Relaxed surfaces of RuPt8 (P-31m)

Miller indices refer to the conventional cell with roughly a = 4.8 Å, c = 6.8 Å. A slab's termination, or an adsorbate's site, needn't be the most stable one. Unless it was free, the lattice is the bulk crystal's, which may come from another functional.

A (0001) slab (16 Pt and 2 Ru atoms, net moment 5.1 μB), relaxed in RPBE:
18
Lattice="4.8707 0 0 -2.4354 4.2182 0 0 0 25.8547" pbc="T T F"
Pt 3.272 0 7.195
Pt 0.799 1.384 7.195
Pt -1.636 2.834 7.195
Ru 0 0 9.46
Pt 2.435 1.406 9.506
Pt 0 2.812 9.506
Pt 1.603 0 11.763
Pt -0.801 1.388 11.763
Pt 1.634 2.83 11.763
Pt 3.268 0 14.092
Pt 0.801 1.388 14.092
Pt -1.634 2.83 14.092
Pt 2.435 1.406 16.349
Pt 0 2.812 16.349
Ru 0 0 16.395
Pt 1.598 0 18.66
Pt -0.799 1.384 18.66
Pt 1.636 2.834 18.66

A (0001) slab with H added as an adsorbate (1 H, 48 Pt and 6 Ru atoms, net moment 17.1 μB), relaxed in RPBE with the first 27 atoms held:
55
Lattice="0 8.4363 0 -7.3061 4.2182 0 0 0 25.8547" pbc="T T F"
Pt -1.636 2.834 5.945
Pt -4.034 4.218 5.945
Pt -6.507 5.602 5.945
Pt -1.636 5.602 5.945
Pt -4.071 7.052 5.945
Pt -6.469 8.436 5.945
Pt -1.598 8.436 5.945
Pt -4.071 9.821 5.945
Pt -6.507 11.27 5.945
Ru 0 0 8.21
Ru -2.435 4.218 8.21
Ru -4.871 8.436 8.21
Pt -2.435 1.406 8.256
Pt -4.871 2.812 8.256
Pt 0 2.812 8.256
Pt -4.871 5.624 8.256
Pt 0 5.624 8.256
Pt -2.435 7.03 8.256
Pt -0.801 1.388 10.513
Pt -3.237 2.83 10.513
Pt -5.704 4.218 10.513
Pt -0.833 4.218 10.513
Pt -3.237 5.606 10.513
Pt -5.672 7.048 10.513
Pt -0.801 7.048 10.513
Pt -3.268 8.436 10.513
Pt -5.672 9.824 10.513
Pt -1.639 2.83 12.842
Pt -6.506 5.607 12.848
Pt -1.639 5.606 12.842
Pt -4.074 7.049 12.841
Pt -6.477 8.436 12.843
Pt -1.613 8.436 12.837
Pt -4.074 9.823 12.841
Pt -6.506 11.266 12.848
Pt -4.046 4.218 12.858
Pt -2.442 1.409 15.105
Pt -4.886 2.826 15.13
Pt -0.002 2.812 15.102
Pt -4.886 5.611 15.13
Pt -0.002 5.624 15.102
Pt -2.442 7.027 15.105
Ru -0.01 8.436 15.133
Ru -2.438 4.218 15.157
Ru -4.872 8.436 15.154
Pt -0.788 1.385 17.407
Pt -3.213 2.827 17.428
Pt -0.819 4.218 17.42
Pt -3.213 5.609 17.428
Pt -5.654 7.056 17.419
Pt -0.788 7.051 17.407
Pt -3.254 8.436 17.424
Pt -5.654 9.817 17.419
Pt -5.66 4.218 17.525
H -5.798 4.218 19.082

A (0001) slab with H added as an adsorbate (1 H, 48 Pt and 6 Ru atoms, net moment 17.6 μB), relaxed in RPBE with the first 27 atoms held:
55
Lattice="0 8.4363 0 -7.3061 4.2182 0 0 0 25.8547" pbc="T T F"
Pt -1.636 2.834 5.945
Pt -4.034 4.218 5.945
Pt -6.507 5.602 5.945
Pt -1.636 5.602 5.945
Pt -4.071 7.052 5.945
Pt -6.469 8.436 5.945
Pt -1.598 8.436 5.945
Pt -4.071 9.821 5.945
Pt -6.507 11.27 5.945
Ru 0 0 8.21
Ru -2.435 4.218 8.21
Ru -4.871 8.436 8.21
Pt -2.435 1.406 8.256
Pt -4.871 2.812 8.256
Pt 0 2.812 8.256
Pt -4.871 5.624 8.256
Pt 0 5.624 8.256
Pt -2.435 7.03 8.256
Pt -0.801 1.388 10.513
Pt -3.237 2.83 10.513
Pt -5.704 4.218 10.513
Pt -0.833 4.218 10.513
Pt -3.237 5.606 10.513
Pt -5.672 7.048 10.513
Pt -0.801 7.048 10.513
Pt -3.268 8.436 10.513
Pt -5.672 9.824 10.513
Pt -1.637 2.829 12.844
Pt -4.042 4.218 12.848
Pt -6.506 5.606 12.842
Pt -1.637 5.608 12.844
Pt -4.069 7.048 12.846
Pt -6.475 8.436 12.841
Pt -1.604 8.436 12.838
Pt -4.069 9.824 12.846
Pt -6.506 11.267 12.842
Pt -2.442 1.412 15.115
Pt -4.872 2.815 15.114
Pt -0.002 2.81 15.1
Pt -4.872 5.621 15.114
Pt -0.002 5.626 15.1
Pt -2.442 7.025 15.115
Ru -0.004 8.436 15.149
Ru -2.437 4.218 15.154
Ru -4.872 8.436 15.151
Pt -0.798 1.388 17.423
Pt -0.818 4.218 17.416
Pt -0.798 7.049 17.423
Pt -5.679 7.059 17.423
Pt -3.275 8.436 17.426
Pt -5.679 9.814 17.423
Pt -3.219 2.797 17.463
Pt -5.735 4.218 17.454
Pt -3.219 5.639 17.463
H -3.97 4.218 18.345

A (0001) slab with O added as an adsorbate (1 O, 48 Pt and 6 Ru atoms, net moment 16.7 μB), relaxed in RPBE with the first 27 atoms held:
55
Lattice="0 8.4363 0 -7.3061 4.2182 0 0 0 25.8547" pbc="T T F"
Pt -1.636 2.834 5.945
Pt -4.034 4.218 5.945
Pt -6.507 5.602 5.945
Pt -1.636 5.602 5.945
Pt -4.071 7.052 5.945
Pt -6.469 8.436 5.945
Pt -1.598 8.436 5.945
Pt -4.071 9.821 5.945
Pt -6.507 11.27 5.945
Ru 0 0 8.21
Ru -2.435 4.218 8.21
Ru -4.871 8.436 8.21
Pt -2.435 1.406 8.256
Pt -4.871 2.812 8.256
Pt 0 2.812 8.256
Pt -4.871 5.624 8.256
Pt 0 5.624 8.256
Pt -2.435 7.03 8.256
Pt -0.801 1.388 10.513
Pt -3.237 2.83 10.513
Pt -5.704 4.218 10.513
Pt -0.833 4.218 10.513
Pt -3.237 5.606 10.513
Pt -5.672 7.048 10.513
Pt -0.801 7.048 10.513
Pt -3.268 8.436 10.513
Pt -5.672 9.824 10.513
Pt -1.636 2.825 12.84
Pt -4.044 4.218 12.846
Pt -6.507 5.603 12.845
Pt -1.636 5.611 12.84
Pt -4.066 7.048 12.848
Pt -6.471 8.436 12.836
Pt -4.066 9.824 12.848
Pt -6.507 11.269 12.845
Pt -1.61 8.436 12.858
Pt -2.444 1.426 15.139
Pt -4.869 2.82 15.116
Ru -2.425 4.218 15.116
Pt -4.869 5.615 15.116
Pt -7.302 7.026 15.089
Pt -2.444 7.008 15.138
Ru -4.866 8.436 15.143
Pt -7.302 9.845 15.09
Ru -7.281 4.217 15.173
Pt -0.793 1.381 17.409
Pt -0.804 4.217 17.389
Pt -5.675 7.065 17.404
Pt -0.794 7.052 17.409
Pt -3.265 8.435 17.43
Pt -5.675 9.806 17.404
Pt -3.178 2.745 17.476
Pt -5.778 4.217 17.489
Pt -3.178 5.688 17.477
O -4.049 4.216 18.631
